Relaxed point defects in ZrO2 (P21/c)

Each is one defect in a periodic cell, named by the atoms that it adds and removes. Nearby atoms may have rearranged, and its site needn't be the most stable one. Unless it was free, the lattice is the bulk crystal's, which may come from another functional.

One interstitial H atom (HO48Zr24, charge +1), loosely relaxed in HSE06:
73
Lattice="6.0163 -5.2254 -5.2712 6.0163 5.2254 -5.2712 3.4307 0 10.5131" pbc="T T T"
O 8.549 0.842 -7.07
Zr 10.289 -0.233 -6.792
Zr 7.397 -2.837 -6.359
Zr 7.374 2.373 -6.364
O 9.12 -1.768 -6.081
O 10.953 1.259 -5.392
O 6.291 -1.288 -5.14
O 11.428 -1.279 -5.145
O 6.268 3.939 -5.145
O 8.128 -3.501 -4.452
O 8.124 1.738 -4.459
Zr 9.857 -2.4 -4.154
Zr 9.867 2.803 -4.171
Zr 6.959 0.205 -3.728
Zr 12.094 0.203 -3.738
O 8.672 -0.886 -3.441
O 10.526 1.334 -2.76
O 5.385 -3.92 -2.75
O 5.349 1.313 -2.746
O 5.781 -1.372 -2.515
O 10.996 -1.36 -2.513
O 5.844 3.855 -2.514
O 7.701 -4.367 -1.822
O 2.517 0.838 -1.827
O 12.831 0.85 -1.801
O 7.69 0.863 -1.824
Zr 4.285 -0.198 -1.46
Zr 9.434 -0.225 -1.532
Zr 14.55 -0.244 -1.531
Zr 6.51 -2.849 -1.103
Zr 6.515 2.386 -1.098
O 3.104 -1.76 -0.871
O 8.225 -1.736 -0.816
O 8.242 3.467 -0.817
O 4.937 1.257 -0.1
O 10.112 1.264 -0.119
O 5.404 -1.273 0.13
O 10.561 -1.277 0.113
O 7.248 -3.489 0.814
O 7.258 1.732 0.813
O 12.415 1.796 0.855
Zr 8.964 -2.372 1.087
Zr 8.986 2.809 1.092
Zr 0.948 0.188 1.542
Zr 11.238 0.211 1.526
Zr 6.076 0.21 1.552
O 2.671 -0.891 1.814
O 7.807 -0.867 1.817
O 12.967 -0.879 1.798
O 7.818 4.346 1.826
O 9.616 -3.869 2.519
O 4.506 1.334 2.531
O 9.667 1.342 2.51
O 10.142 -1.351 2.735
O 10.142 3.886 2.736
O 4.983 -1.36 2.76
O 6.836 0.861 3.45
Zr 3.407 -0.234 3.732
Zr 8.578 -0.232 3.716
Zr 5.659 -2.825 4.168
Zr 5.646 2.375 4.169
O 7.412 -1.773 4.434
O 7.37 3.464 4.461
O 9.234 -3.972 5.145
O 9.221 1.241 5.15
O 4.051 1.273 5.166
O 4.536 -1.258 5.386
O 6.414 1.668 6.078
Zr 8.205 -2.499 6.316
Zr 8.133 2.832 6.363
H 7.376 0.079 6.477
Zr 5.052 0.248 6.794
O 7.025 -0.722 6.923

One interstitial H atom (HO48Zr24, charge -1), loosely relaxed in HSE06:
73
Lattice="6.0163 -5.2254 -5.2712 6.0163 5.2254 -5.2712 3.4307 0 10.5131" pbc="T T T"
O 8.56 0.914 -7.099
Zr 10.272 -0.236 -6.81
Zr 7.358 -2.851 -6.386
Zr 7.356 2.404 -6.349
O 9.083 -1.737 -6.086
O 10.916 1.247 -5.405
O 6.26 -1.281 -5.17
O 11.412 -1.286 -5.156
O 6.2 3.943 -5.125
O 8.143 -3.526 -4.491
O 8.145 1.714 -4.492
Zr 9.849 -2.406 -4.186
Zr 9.824 2.838 -4.159
Zr 4.692 -2.405 -4.065
Zr 6.942 0.211 -3.77
Zr 12.078 0.221 -3.758
O 8.709 -0.869 -3.478
O 5.437 -3.99 -2.81
O 5.37 1.327 -2.773
O 10.529 1.349 -2.767
O 6.074 -1.265 -2.587
O 10.99 -1.351 -2.524
O 5.811 3.842 -2.503
H 4.33 -2.308 -1.986
O 2.538 0.89 -1.869
O 7.737 0.929 -1.868
O 7.701 -4.321 -1.841
O 12.842 0.888 -1.846
Zr 4.243 -0.366 -1.595
Zr 9.404 -0.229 -1.555
Zr 14.554 -0.222 -1.542
Zr 6.417 -2.818 -1.163
Zr 6.485 2.351 -1.116
O 8.197 -1.712 -0.817
O 8.197 3.502 -0.769
O 2.843 -1.52 -0.612
O 4.944 1.22 -0.141
O 10.093 1.268 -0.134
O 5.371 -1.311 0.108
O 10.534 -1.267 0.103
O 7.23 -3.503 0.766
O 7.261 1.698 0.797
O 12.413 1.732 0.812
Zr 8.945 -2.393 1.061
Zr 8.967 2.828 1.098
Zr 0.951 0.189 1.509
Zr 6.051 0.209 1.519
Zr 11.207 0.223 1.518
O 7.763 -0.909 1.833
O 12.923 -0.896 1.816
O 7.778 4.335 1.826
O 2.609 -0.949 1.934
O 9.629 -3.878 2.481
O 4.494 1.335 2.497
O 9.642 1.333 2.492
O 10.109 -1.345 2.728
O 10.108 3.884 2.741
O 4.963 -1.34 2.759
O 6.821 0.88 3.424
Zr 8.538 -0.246 3.731
Zr 3.365 -0.227 3.76
Zr 5.633 2.391 4.144
Zr 5.649 -2.828 4.169
O 7.342 3.497 4.444
O 7.359 -1.741 4.472
O 9.236 -3.963 5.11
O 4.058 1.275 5.137
O 9.219 1.267 5.119
O 4.526 -1.272 5.392
O 6.371 1.751 6.042
Zr 8.103 2.82 6.367
Zr 5.193 0.243 6.779
O 6.968 -0.789 6.988

One interstitial H atom (HO48Zr24, atomic moments summing to 0.7 μB), loosely relaxed in HSE06:
73
Lattice="6.0163 -5.2254 -5.2712 6.0163 5.2254 -5.2712 3.4307 0 10.5131" pbc="T T T"
O 8.548 0.836 -7.063
Zr 10.288 -0.234 -6.79
Zr 7.377 -2.839 -6.37
Zr 7.367 2.376 -6.374
O 9.121 -1.774 -6.087
O 10.952 1.256 -5.386
O 6.289 -1.288 -5.137
O 11.425 -1.28 -5.143
O 6.284 3.945 -5.149
O 8.125 1.741 -4.456
O 8.127 -3.5 -4.449
Zr 9.857 -2.408 -4.157
Zr 9.868 2.805 -4.175
Zr 6.959 0.209 -3.729
Zr 12.099 0.209 -3.725
O 8.672 -0.886 -3.448
O 10.509 1.339 -2.759
O 5.384 -3.913 -2.732
O 5.355 1.319 -2.744
O 5.785 -1.372 -2.513
O 10.986 -1.368 -2.518
O 5.848 3.86 -2.506
O 7.703 -4.37 -1.82
O 2.504 0.835 -1.806
O 12.791 0.82 -1.775
O 7.688 0.857 -1.822
Zr 4.283 -0.196 -1.474
Zr 9.435 -0.233 -1.527
Zr 14.572 -0.239 -1.54
Zr 6.523 -2.849 -1.088
Zr 6.519 2.388 -1.098
O 3.108 -1.764 -0.882
O 8.236 -1.739 -0.816
O 8.234 3.467 -0.824
O 4.938 1.254 -0.109
O 10.108 1.256 -0.116
O 5.408 -1.275 0.123
O 10.588 -1.279 0.105
O 7.252 -3.498 0.816
O 7.257 1.735 0.813
O 12.402 1.814 0.875
Zr 9.026 -2.412 1.102
Zr 8.995 2.82 1.092
Zr 6.101 0.199 1.542
Zr 11.24 0.205 1.525
Zr 0.945 0.188 1.551
O 2.676 -0.891 1.807
O 7.832 -0.873 1.81
O 12.984 -0.858 1.789
O 7.813 4.347 1.816
O 4.523 1.324 2.514
O 9.667 1.333 2.505
O 9.472 -3.874 2.61
O 4.995 -1.364 2.748
O 10.16 -1.331 2.74
O 10.132 3.852 2.733
O 6.84 0.841 3.445
Zr 3.419 -0.238 3.735
Zr 8.581 -0.244 3.709
Zr 5.652 -2.824 4.173
Zr 5.66 2.369 4.168
O 7.412 -1.785 4.436
O 7.378 3.451 4.444
O 9.238 1.238 5.139
O 4.033 1.274 5.126
O 9.226 -3.971 5.187
O 4.524 -1.262 5.366
O 6.46 1.685 6.048
Zr 8.195 -2.488 6.33
Zr 8.13 2.83 6.344
H 7.352 0.097 6.427
Zr 5.032 0.308 6.835
O 7.031 -0.695 6.912

One interstitial Ag atom (AgO48Zr24, charge +3), relaxed in HSE06:
73
Lattice="6.0163 -5.2254 -5.2712 6.0163 5.2254 -5.2712 3.4307 0 10.5131" pbc="T T T"
O 8.484 0.887 -7.078
Zr 10.158 -0.229 -6.742
O 9.027 -1.763 -6.052
O 10.926 1.256 -5.354
O 6.254 -1.264 -5.206
O 11.395 -1.278 -5.149
O 6.209 3.969 -5.118
O 8.153 1.755 -4.51
O 8.073 -3.551 -4.426
Zr 9.905 -2.375 -4.157
Zr 9.925 2.716 -4.17
Zr 7.021 0.223 -3.819
Zr 12.113 0.187 -3.734
Zr 6.594 -5.029 -3.551
O 8.694 -0.895 -3.483
O 5.426 1.339 -2.819
O 10.519 1.314 -2.757
O 5.219 -3.839 -2.672
O 5.944 -1.393 -2.615
O 10.991 -1.365 -2.529
O 5.737 3.88 -2.469
O 7.671 0.841 -1.855
O 7.614 -4.396 -1.832
O 12.831 0.862 -1.828
Zr 4.569 -0.204 -1.738
O 2.616 0.885 -1.749
Zr 9.407 -0.233 -1.533
Zr 14.537 -0.219 -1.543
Zr 6.523 -2.843 -1.067
Zr 6.543 2.399 -1.107
O 3.091 -1.684 -0.865
O 8.248 3.489 -0.878
O 8.243 -1.771 -0.831
O 4.954 1.25 -0.172
O 10.065 1.266 -0.145
O 5.41 -1.287 0.048
Ag 2.573 -0.005 -0.01
O 10.545 -1.274 0.098
O 7.246 -3.493 0.814
O 7.243 1.758 0.788
O 12.366 1.766 0.786
Zr 8.976 -2.396 1.084
Zr 8.979 2.825 1.07
Zr 6.073 0.212 1.496
Zr 11.202 0.225 1.485
O 2.531 -0.894 1.731
O 7.778 -0.871 1.782
O 12.942 -0.844 1.805
O 7.823 4.353 1.808
O 9.699 -3.875 2.53
O 4.453 1.322 2.476
O 9.618 1.358 2.481
O 4.894 -1.358 2.695
O 10.091 -1.321 2.708
O 10.141 3.896 2.747
O 6.77 0.864 3.418
Zr 3.4 -0.184 3.728
Zr 8.497 -0.195 3.687
Zr 5.618 -2.836 4.14
Zr 10.685 -2.723 4.123
Zr 10.705 2.367 4.109
Zr 5.615 2.394 4.154
O 7.349 -1.743 4.408
O 7.351 3.459 4.435
O 4.044 1.25 5.137
O 9.215 1.271 5.102
O 9.182 -3.945 5.176
O 4.535 -1.257 5.36
O 6.345 1.733 6.105
Zr 8.071 -2.39 6.291
Zr 8.05 2.819 6.331
Zr 5.178 0.177 6.768
O 6.982 -0.833 7.053

One interstitial Ag atom (AgO48Zr24, charge +2, atomic moments summing to 0.9 μB), relaxed in HSE06:
73
Lattice="6.0163 -5.2254 -5.2712 6.0163 5.2254 -5.2712 3.4307 0 10.5131" pbc="T T T"
O 8.48 0.848 -7.081
Zr 10.177 -0.233 -6.745
Zr 7.316 2.371 -6.409
O 9.035 -1.758 -6.052
O 10.929 1.25 -5.354
O 6.251 -1.257 -5.206
O 11.389 -1.282 -5.143
O 6.22 3.967 -5.116
O 8.144 1.751 -4.509
O 8.021 -3.454 -4.374
Zr 9.863 -2.379 -4.152
Zr 9.901 2.745 -4.176
Zr 7.003 0.226 -3.815
Zr 12.098 0.19 -3.736
Zr 6.649 -5.024 -3.545
O 8.698 -0.857 -3.479
O 5.419 1.34 -2.821
O 10.514 1.327 -2.758
O 5.235 -3.847 -2.678
O 5.928 -1.385 -2.61
O 10.979 -1.361 -2.526
O 5.745 3.879 -2.467
O 2.622 0.94 -1.858
O 7.615 -4.393 -1.795
O 7.669 0.854 -1.848
O 12.823 0.857 -1.826
Zr 4.514 -0.208 -1.744
Zr 9.402 -0.224 -1.533
Zr 14.542 -0.22 -1.544
Zr 6.506 -2.835 -1.066
Zr 6.528 2.398 -1.098
O 3.142 -1.781 -0.917
O 8.234 -1.764 -0.834
O 8.232 3.488 -0.83
O 4.942 1.252 -0.174
O 10.067 1.267 -0.144
Ag 2.572 -0.005 -0.01
O 5.41 -1.278 0.057
O 10.543 -1.274 0.097
O 7.236 -3.482 0.823
O 7.24 1.752 0.796
O 12.375 1.758 0.788
Zr 8.972 -2.397 1.083
Zr 8.979 2.829 1.08
Zr 6.068 0.213 1.497
Zr 11.208 0.216 1.485
O 2.524 -0.948 1.839
O 7.786 -0.864 1.779
O 12.943 -0.859 1.8
O 7.814 4.353 1.812
O 9.674 -3.878 2.523
O 4.451 1.32 2.478
O 9.63 1.354 2.479
O 4.92 -1.354 2.702
O 10.095 -1.334 2.71
O 10.143 3.898 2.746
O 6.779 0.865 3.413
Zr 3.391 -0.213 3.73
Zr 8.512 -0.198 3.688
Zr 5.621 -2.835 4.141
Zr 10.709 -2.752 4.128
Zr 5.615 2.389 4.144
O 7.357 -1.751 4.4
O 7.353 3.466 4.427
O 4.043 1.256 5.137
O 9.22 1.274 5.096
O 9.183 -3.954 5.167
O 4.535 -1.263 5.359
O 6.361 1.732 6.056
Zr 8.088 -2.397 6.29
Zr 8.066 2.821 6.322
Zr 5.187 0.206 6.765
O 6.981 -0.838 7.018

One interstitial Ag atom (AgO48Zr24, charge +1), loosely relaxed in HSE06:
73
Lattice="6.0163 -5.2254 -5.2712 6.0163 5.2254 -5.2712 3.4307 0 10.5131" pbc="T T T"
O 8.529 0.858 -7.098
Zr 10.231 -0.224 -6.771
Zr 7.344 -2.802 -6.377
Zr 7.379 2.402 -6.389
O 9.088 -1.762 -6.055
O 10.961 1.257 -5.38
O 6.261 -1.237 -5.208
O 11.412 -1.261 -5.136
O 6.247 3.957 -5.13
O 8.159 1.715 -4.523
O 7.922 -3.27 -4.301
Zr 9.89 2.76 -4.195
Zr 9.848 -2.288 -4.122
Zr 6.973 0.239 -3.8
Zr 12.12 0.216 -3.741
Zr 6.753 -5.044 -3.623
O 8.722 -0.776 -3.467
O 5.4 1.328 -2.808
O 10.546 1.347 -2.758
O 5.295 -3.881 -2.72
O 5.909 -1.385 -2.608
O 10.991 -1.332 -2.513
O 5.776 3.874 -2.483
O 7.666 -4.395 -1.815
O 2.591 0.893 -1.842
O 7.694 0.892 -1.848
O 12.853 0.872 -1.837
Zr 4.4 -0.263 -1.739
Zr 9.421 -0.192 -1.524
Zr 14.566 -0.229 -1.549
Zr 6.535 -2.839 -1.103
Zr 6.535 2.397 -1.101
O 3.127 -1.75 -0.868
O 8.259 -1.752 -0.851
O 8.224 3.505 -0.761
O 4.993 1.257 -0.168
O 10.094 1.278 -0.137
O 5.45 -1.295 0.059
O 10.565 -1.269 0.101
Ag 3.125 0.27 0.447
O 7.273 -3.486 0.799
O 7.274 1.738 0.8
O 12.421 1.739 0.772
Zr 9.004 -2.398 1.081
Zr 8.999 2.829 1.1
Zr 6.114 0.21 1.505
Zr 11.238 0.218 1.496
O 7.824 -0.868 1.783
O 12.956 -0.877 1.8
O 7.815 4.345 1.825
O 2.487 -1.094 1.958
O 9.672 -3.882 2.507
O 9.665 1.345 2.489
O 4.479 1.353 2.48
O 10.134 -1.351 2.72
O 4.95 -1.33 2.705
O 10.145 3.892 2.736
O 6.815 0.867 3.414
Zr 8.564 -0.202 3.696
Zr 3.396 -0.251 3.756
Zr 5.654 -2.827 4.141
Zr 5.634 2.386 4.142
O 7.386 -1.752 4.394
O 7.364 3.475 4.431
O 9.213 -3.972 5.134
O 4.067 1.257 5.138
O 9.236 1.286 5.104
O 4.553 -1.269 5.365
O 6.389 1.724 6.044
Zr 8.146 -2.418 6.28
Zr 8.096 2.818 6.327
Zr 5.201 0.221 6.781
O 6.968 -0.882 7.004

One interstitial Ag atom (AgO48Zr24, atomic moments summing to 0.8 μB), loosely relaxed in HSE06:
73
Lattice="6.0163 -5.2254 -5.2712 6.0163 5.2254 -5.2712 3.4307 0 10.5131" pbc="T T T"
O 8.495 0.868 -7.086
Zr 10.251 -0.206 -6.826
Zr 7.371 -2.859 -6.434
Zr 7.346 2.428 -6.408
O 9.099 -1.761 -6.111
O 10.868 1.242 -5.335
O 11.487 -1.26 -5.224
O 6.278 -1.227 -5.171
O 6.224 3.985 -5.183
O 8.055 1.833 -4.47
Zr 10.026 -2.431 -4.326
Zr 9.816 2.858 -4.146
Zr 6.917 0.327 -3.808
Zr 12.074 0.225 -3.736
O 8.837 -0.68 -3.619
Ag 7.594 -2.375 -3.24
O 5.366 1.38 -2.816
O 5.193 -3.925 -2.708
O 10.519 1.374 -2.738
O 11.006 -1.351 -2.572
O 5.806 3.882 -2.557
O 5.693 -1.274 -2.487
O 2.547 0.944 -1.977
O 7.692 0.859 -1.887
O 12.835 0.883 -1.845
O 7.614 -4.446 -1.747
Zr 4.197 -0.192 -1.554
Zr 9.439 -0.194 -1.57
Zr 14.563 -0.2 -1.572
Zr 6.547 2.401 -1.182
Zr 6.382 -2.841 -1.009
O 3.048 -1.706 -0.811
O 8.194 -1.709 -0.841
O 8.265 3.443 -0.845
O 5.01 1.279 -0.197
O 10.078 1.264 -0.149
O 5.355 -1.268 0.139
O 10.546 -1.264 0.059
O 2.346 1.452 0.555
O 7.228 -3.471 0.821
O 7.253 1.744 0.776
O 12.398 1.734 0.777
Zr 8.984 -2.385 1.048
Zr 8.97 2.836 1.073
Zr 6.093 0.207 1.505
Zr 11.207 0.222 1.494
Zr 0.879 0.21 1.557
O 7.801 -0.88 1.794
O 12.909 -0.888 1.786
O 7.792 4.362 1.786
O 2.606 -0.906 1.86
O 9.637 -3.878 2.46
O 4.513 1.344 2.454
O 9.636 1.353 2.467
O 10.118 -1.351 2.697
O 4.972 -1.33 2.738
O 10.113 3.899 2.71
O 6.832 0.874 3.402
Zr 3.38 -0.218 3.713
Zr 8.558 -0.22 3.698
Zr 5.636 -2.813 4.149
Zr 5.643 2.391 4.109
O 7.377 -1.734 4.433
O 7.351 3.507 4.4
O 9.248 -3.924 5.114
O 4.051 1.286 5.093
O 9.208 1.297 5.084
O 4.528 -1.268 5.349
O 6.391 1.734 5.986
Zr 8.093 2.86 6.313
Zr 8.11 -2.396 6.355
Zr 5.196 0.228 6.718
O 6.885 -0.889 7.041

One interstitial Ag atom (AgO48Zr24, charge -1), loosely relaxed in HSE06:
73
Lattice="6.0163 -5.2254 -5.2712 6.0163 5.2254 -5.2712 3.4307 0 10.5131" pbc="T T T"
O 8.488 0.863 -7.072
Zr 10.255 -0.209 -6.811
Zr 7.379 -2.892 -6.393
Zr 7.343 2.438 -6.405
O 9.056 -1.754 -6.049
O 10.882 1.244 -5.343
O 11.456 -1.272 -5.212
O 6.212 -1.143 -5.179
O 6.216 4.011 -5.186
O 8.052 1.85 -4.472
Zr 9.983 -2.502 -4.316
Zr 9.84 2.856 -4.143
Zr 12.066 0.219 -3.75
Zr 6.899 0.372 -3.796
O 8.836 -0.616 -3.6
Ag 7.539 -2.284 -3.39
O 5.362 1.409 -2.813
O 5.175 -3.927 -2.688
O 10.527 1.374 -2.737
O 10.991 -1.365 -2.572
O 5.798 3.895 -2.548
O 5.666 -1.249 -2.438
O 2.583 1.054 -2.106
O 7.686 0.885 -1.874
O 12.833 0.879 -1.853
O 7.602 -4.511 -1.681
Zr 9.425 -0.198 -1.579
Zr 14.569 -0.193 -1.576
Zr 4.127 -0.152 -1.505
Zr 6.544 2.43 -1.173
Zr 6.414 -2.861 -1.072
O 8.188 -1.711 -0.851
O 3.039 -1.706 -0.802
O 8.277 3.426 -0.816
O 5.062 1.283 -0.194
O 10.082 1.259 -0.142
O 10.54 -1.27 0.069
O 5.357 -1.275 0.153
O 2.518 1.12 0.337
O 7.22 -3.464 0.815
O 7.267 1.743 0.8
O 12.41 1.718 0.788
Zr 8.976 -2.391 1.053
Zr 8.975 2.83 1.084
Zr 6.102 0.196 1.499
Zr 11.201 0.216 1.505
Zr 0.969 0.292 1.554
O 7.808 -0.883 1.797
O 12.884 -0.912 1.818
O 7.788 4.362 1.779
O 2.611 -0.96 1.922
O 9.626 -3.893 2.451
O 4.507 1.309 2.46
O 9.637 1.347 2.476
O 10.112 -1.363 2.711
O 4.994 -1.342 2.749
O 10.116 3.903 2.709
O 6.831 0.877 3.395
Zr 3.389 -0.241 3.731
Zr 8.554 -0.211 3.707
Zr 5.644 2.394 4.1
Zr 5.648 -2.823 4.161
O 7.364 -1.731 4.442
O 7.337 3.533 4.398
O 9.227 -3.912 5.094
O 4.054 1.29 5.095
O 9.201 1.344 5.081
O 4.533 -1.273 5.348
O 6.418 1.723 5.933
Zr 8.104 2.889 6.308
Zr 8.126 -2.389 6.382
Zr 5.208 0.246 6.692
O 6.866 -0.9 7.067

One interstitial B atom (BO96Zr48, charge +3), loosely relaxed in r2SCAN:
145
Lattice="-4.2926 10.4509 -5.2517 -4.2926 -10.4509 -5.2517 -6.8782 0 10.5326" pbc="T T T"
Zr -7.699 0.213 -8.955
O -8.748 -1.292 -7.776
O -6.942 -4.34 -7.07
O -6.927 0.889 -7.063
Zr -10.359 -0.193 -6.759
Zr -8.132 -2.803 -6.348
Zr -8.108 2.425 -6.335
O -6.38 -1.736 -6.101
O -6.376 3.518 -6.081
O -6.226 -6.957 -6.029
O -4.468 -9.179 -5.398
O -9.689 1.287 -5.354
O -4.536 1.271 -5.362
O -4.547 6.493 -5.367
O -4.567 -3.99 -5.333
O -9.198 -1.253 -5.141
O -7.372 -3.46 -4.438
O -7.356 1.768 -4.43
O -7.368 6.984 -4.406
Zr -5.672 -2.341 -4.151
Zr -5.65 -7.609 -4.096
Zr -10.761 -2.39 -4.142
Zr -5.617 2.839 -4.141
Zr -5.637 8.077 -4.131
Zr -8.546 -4.992 -3.718
Zr -8.544 0.238 -3.731
Zr -3.401 0.22 -3.714
Zr -8.533 5.436 -3.699
Zr -3.409 5.466 -3.741
Zr -3.5 -4.821 -3.622
O -6.801 -6.077 -3.424
O -11.949 -0.867 -3.423
O -6.806 -0.83 -3.444
O -6.79 4.366 -3.433
O -4.956 -9.076 -2.736
O -10.122 -3.872 -2.723
O -5.019 -3.798 -2.679
O -10.112 1.346 -2.718
O -4.948 1.375 -2.722
O -4.968 6.604 -2.727
O -4.502 -6.515 -2.478
O -9.619 -1.339 -2.508
O -4.482 -1.306 -2.495
O -9.654 3.889 -2.483
O -4.447 3.905 -2.502
O -7.799 -4.344 -1.801
O -2.626 -4.311 -1.805
O -12.923 0.896 -1.783
O -7.782 0.879 -1.801
O -2.612 0.903 -1.802
O -7.792 6.09 -1.783
Zr -6.088 -5.435 -1.47
Zr -11.179 -0.238 -1.523
Zr -6.048 -0.196 -1.505
Zr -6.042 5.019 -1.512
Zr -8.961 -2.825 -1.087
Zr -8.924 2.404 -1.114
Zr -3.786 2.421 -1.093
Zr -8.958 7.624 -1.091
Zr -3.847 -2.782 -1.043
O -7.27 -6.93 -0.757
O -12.387 -1.734 -0.813
O -7.23 -1.731 -0.796
O -2.102 -1.732 -0.795
O -7.22 3.485 -0.808
O -7.234 8.724 -0.807
O -5.394 -3.956 -0.07
O -10.554 -3.931 -0.089
O -10.556 1.285 -0.089
O -5.358 1.289 -0.106
O -10.547 6.501 -0.083
O -5.398 6.506 -0.103
O -10.074 -6.473 0.128
O -4.925 -6.491 0.149
O -10.054 -1.256 0.123
O -4.911 -1.257 0.134
O -10.076 3.964 0.113
O -4.889 3.968 0.121
O -8.226 -8.723 0.833
O -8.198 -3.517 0.828
O -8.248 1.765 0.845
O -3.043 1.771 0.839
O -8.219 6.995 0.841
O -13.397 -3.431 0.863
O -13.45 2.065 0.936
Zr -6.495 -7.625 1.132
Zr -11.646 -2.375 1.109
Zr -6.473 -2.411 1.118
Zr -6.479 2.843 1.12
Zr -11.351 2.736 1.178
Zr -9.405 -4.994 1.545
Zr -4.25 0.231 1.543
Zr -9.376 5.488 1.55
Zr -9.344 0.168 1.558
O -12.948 4.274 1.742
O -7.652 -0.889 1.833
O -2.507 -0.843 1.821
O -12.788 -0.744 1.76
O -7.677 4.366 1.821
O -7.743 -6.185 1.948
O -10.979 -3.876 2.535
O -5.828 1.345 2.517
O -11.005 6.552 2.537
O -5.85 -3.904 2.554
O -10.923 1.317 2.567
O -5.327 -1.352 2.748
O -5.348 3.89 2.747
O -10.543 -6.592 2.754
O -10.512 -1.352 2.76
O -10.529 3.881 2.752
O -10.496 9.101 2.755
O -8.656 -4.334 3.467
O -8.634 0.855 3.478
O -3.495 0.899 3.454
O -8.665 6.103 3.47
Zr -12.115 -5.371 3.687
Zr -6.925 -5.397 3.75
Zr -6.909 5.03 3.74
Zr -12.079 -0.206 3.761
Zr -6.901 -0.221 3.751
Zr -12.063 5.037 3.791
Zr -9.942 -8.171 3.966
Zr -9.841 -2.815 4.187
Zr -9.811 2.378 4.207
Zr -4.692 2.408 4.164
Zr -9.833 7.639 4.177
O -8.105 3.493 4.444
O -8.107 -1.744 4.462
O -8.33 -6.838 4.726
O -6.251 1.275 5.137
O -10.943 -1.268 5.397
O -5.773 -1.271 5.376
O -10.929 3.973 5.382
O -10.937 9.191 5.397
O -10.616 -6.539 5.53
B -9.254 -6.922 5.925
O -9.104 -3.47 6.112
O -9.087 1.751 6.097
Zr -7.366 2.85 6.334
Zr -7.353 -2.392 6.378
Zr -5.094 0.184 6.745
O -8.552 -0.885 7.099
O -8.544 4.392 7.055
O -6.709 1.297 7.712
Zr -7.807 -0.252 8.999

One interstitial B atom (BO96Zr48, charge +1), loosely relaxed in r2SCAN:
145
Lattice="-4.2926 10.4509 -5.2517 -4.2926 -10.4509 -5.2517 -6.8782 0 10.5326" pbc="T T T"
Zr -7.972 0.21 -8.887
O -8.806 -1.33 -7.734
O -6.924 -4.356 -7.061
O -6.969 0.896 -7.11
Zr -10.419 -0.228 -6.706
Zr -8.111 -2.842 -6.336
Zr -8.125 2.417 -6.315
O -6.382 -1.717 -6.112
O -6.384 3.492 -6.046
O -4.532 -3.959 -5.386
O -4.539 1.267 -5.368
O -4.534 6.481 -5.361
O -4.492 -9.151 -5.314
O -9.692 1.261 -5.338
O -9.214 -1.276 -5.123
O -7.352 -3.478 -4.443
O -7.35 1.735 -4.43
O -7.366 6.953 -4.435
Zr -5.621 -2.396 -4.152
Zr -5.659 8.025 -4.154
Zr -5.666 -7.567 -4.148
Zr -10.786 -2.374 -4.099
Zr -5.627 2.842 -4.135
Zr -8.555 -4.997 -3.722
Zr -3.381 -5.015 -3.733
Zr -8.554 0.206 -3.706
Zr -3.38 0.214 -3.718
Zr -8.554 5.434 -3.705
Zr -3.376 5.451 -3.734
O -6.791 -0.871 -3.455
O -6.812 -6.071 -3.444
O -11.957 -0.85 -3.421
O -6.813 4.354 -3.426
O -4.954 -3.884 -2.75
O -5.07 -9.068 -2.691
O -10.124 -3.888 -2.723
O -10.101 1.348 -2.718
O -4.943 1.348 -2.738
O -4.955 6.58 -2.733
O -4.482 -6.566 -2.506
O -4.467 -1.35 -2.516
O -9.611 -1.348 -2.503
O -9.64 3.889 -2.49
O -4.473 3.892 -2.511
O -7.777 -4.365 -1.813
O -2.62 -4.363 -1.823
O -12.955 0.892 -1.809
O -7.756 0.865 -1.807
O -2.62 0.875 -1.801
O -7.789 6.101 -1.793
Zr -6.06 -5.447 -1.51
Zr -6.037 -0.227 -1.521
Zr -6.047 5.017 -1.511
Zr -11.223 -0.2 -1.415
Zr -8.945 -2.825 -1.117
Zr -3.823 -2.843 -1.111
Zr -8.914 2.399 -1.119
Zr -3.818 2.4 -1.1
Zr -8.991 7.609 -1.082
O -12.302 -1.943 -0.945
O -7.24 -6.973 -0.803
O -7.192 -1.767 -0.828
O -2.086 -1.758 -0.824
O -7.206 3.497 -0.799
O -2.075 3.494 -0.824
O -7.267 8.7 -0.783
O -10.532 -3.964 -0.101
O -5.384 -3.969 -0.108
O -5.378 1.265 -0.111
O -10.426 1.373 -0.112
O -10.561 6.494 -0.099
O -5.395 6.498 -0.102
O -10.07 -6.496 0.13
O -4.915 -6.502 0.136
O -9.914 -1.319 0.105
O -4.889 -1.275 0.124
O -10.05 3.99 0.133
O -4.886 3.961 0.121
O -8.228 -8.709 0.832
O -8.19 -3.515 0.818
B -12.421 0.1 0.756
O -13.15 1.323 0.77
O -8.177 1.735 0.839
O -3.065 1.747 0.824
O -13.381 -3.432 0.865
O -8.231 6.983 0.856
Zr -11.578 -2.415 1.019
Zr -6.489 -7.638 1.129
Zr -6.48 -2.399 1.106
Zr -6.469 2.828 1.118
Zr -11.533 2.884 1.121
Zr -9.388 -5.005 1.532
Zr -9.396 0.211 1.512
Zr -4.252 0.215 1.53
Zr -9.379 5.462 1.549
O -12.925 -0.785 1.726
O -7.674 -0.886 1.824
O -2.498 -0.857 1.817
O -7.655 4.359 1.819
O -7.688 -6.129 1.856
O -12.857 4.253 1.852
O -10.964 -3.875 2.505
O -5.837 -3.892 2.53
O -11.009 1.34 2.518
O -5.826 1.34 2.526
O -10.987 6.557 2.53
O -10.601 -1.325 2.73
O -10.483 3.873 2.75
O -10.494 -6.586 2.756
O -5.343 -1.354 2.752
O -5.333 3.882 2.752
O -10.498 9.098 2.775
O -8.662 -4.359 3.465
O -8.677 0.85 3.452
O -3.529 0.854 3.47
O -8.693 6.017 3.497
Zr -12.069 -5.435 3.738
Zr -6.932 -5.447 3.745
Zr -6.922 -0.222 3.738
Zr -6.916 4.997 3.74
Zr -12.08 -0.177 3.808
Zr -12.069 4.994 3.758
Zr -9.855 -8.05 4.125
Zr -9.847 -2.825 4.152
Zr -9.819 2.389 4.172
Zr -4.689 2.397 4.169
Zr -9.83 7.598 4.161
O -8.088 3.453 4.442
O -8.13 -6.985 4.519
O -8.125 -1.737 4.451
O -6.265 1.262 5.157
O -10.905 -6.512 5.396
O -10.932 -1.263 5.386
O -5.791 -1.276 5.382
O -10.922 3.95 5.387
O -10.956 9.191 5.409
O -9.083 -3.502 6.077
O -9.087 1.736 6.09
Zr -7.354 -2.405 6.371
Zr -7.35 2.823 6.365
Zr -5.099 0.204 6.791
O -8.532 -0.881 7.097
O -8.518 4.369 7.066
O -6.7 1.34 7.795
Zr -7.784 -0.231 9.005
